Relaxed point defects in CaNiIr (Imma)

Each is one defect in a periodic cell, named by the atoms that it adds and removes. Nearby atoms may have rearranged, and its site needn't be the most stable one. Unless it was free, the lattice is the bulk crystal's, which may come from another functional.

One Ca vacancy (Ca15Ir16Ni16), relaxed in r2SCAN:
47
Lattice="10.2779 0 0 -5.1389 5.1934 -7.357 5.1389 5.1934 7.357" pbc="T T T"
Ir 5.139 5.186 -7.339
Ca 0 3.898 -4.62
Ca 5.139 4.178 -4.427
Ir 2.572 2.602 -3.676
Ir 7.706 2.602 -3.676
Ir -2.523 5.199 -3.698
Ir 2.523 5.199 -3.698
Ca 0 6.492 -2.723
Ni -1.281 3.902 -1.833
Ni 1.281 3.902 -1.833
Ni 3.846 3.884 -1.823
Ni 6.432 3.884 -1.823
Ni -1.281 9.081 -1.833
Ni 1.281 9.081 -1.833
Ca 2.752 6.492 -1.078
Ca 7.526 6.492 -1.078
Ca 2.576 1.298 -0.93
Ca 7.702 1.298 -0.93
Ir 5.139 2.596 -0.019
Ir 10.278 2.604 0.018
Ir 5.139 5.193 0.012
Ir 10.278 5.2 0.01
Ir 5.139 7.79 0.012
Ir 10.278 7.783 0.01
Ca 2.55 3.933 0.935
Ca 7.728 3.933 0.935
Ca 2.55 9.05 0.935
Ca 7.728 9.05 0.935
Ni 1.353 1.298 1.795
Ni 3.877 1.298 1.812
Ni 6.401 1.298 1.812
Ni 8.925 1.298 1.795
Ni 9.008 6.492 1.849
Ni 11.548 6.492 1.849
Ni 3.851 6.492 1.851
Ni 6.427 6.492 1.851
Ca 5.139 3.892 2.737
Ca 10.278 3.612 2.93
Ir 2.616 2.591 3.659
Ir 7.662 2.591 3.659
Ir 7.711 5.188 3.681
Ir 12.845 5.188 3.681
Ca 5.139 6.492 4.617
Ca 10.278 6.492 4.554
Ni 8.985 3.906 5.534
Ni 11.571 3.906 5.534
Ir 10.278 5.194 7.338

One Ir vacancy (Ca16Ir15Ni16, net moment 1.4 μB), relaxed in r2SCAN:
47
Lattice="10.2779 0 0 -5.1389 5.1934 -7.357 5.1389 5.1934 7.357" pbc="T T T"
Ca 0 3.872 -4.631
Ca 5.139 3.918 -4.64
Ir -2.569 2.597 -3.679
Ir 2.569 2.597 -3.679
Ir -2.582 5.184 -3.701
Ir 2.582 5.184 -3.701
Ca 0 6.44 -2.791
Ca 5.139 6.495 -2.734
Ni -1.259 8.992 -1.899
Ni 1.259 8.992 -1.899
Ni -1.279 3.885 -1.845
Ni 1.279 3.885 -1.845
Ni 3.851 3.891 -1.839
Ni 6.427 3.891 -1.839
Ni 3.833 9.095 -1.821
Ni 6.444 9.095 -1.821
Ca 2.528 1.304 -0.9
Ca 7.75 1.304 -0.9
Ca 2.562 6.476 -0.935
Ca 7.716 6.476 -0.935
Ir 0 7.781 -0.083
Ir 5.139 0 0
Ir 5.139 2.595 -0.004
Ir 0 5.193 0
Ir 5.139 5.193 0
Ir 5.139 7.792 0.004
Ir 10.278 2.606 0.083
Ca 2.562 3.911 0.935
Ca 7.716 3.911 0.935
Ca 2.528 9.083 0.9
Ca 7.75 9.083 0.9
Ni 3.833 1.291 1.821
Ni 6.444 1.291 1.821
Ni 3.851 6.496 1.839
Ni 6.427 6.496 1.839
Ni 8.999 6.502 1.845
Ni 11.557 6.502 1.845
Ni 9.019 1.394 1.899
Ni 11.537 1.394 1.899
Ca 5.139 3.892 2.734
Ca 10.278 3.946 2.791
Ir 2.569 2.597 3.679
Ir 7.708 2.597 3.679
Ir 7.696 5.203 3.701
Ir 12.86 5.203 3.701
Ca 5.139 6.469 4.64
Ca 10.278 6.514 4.631
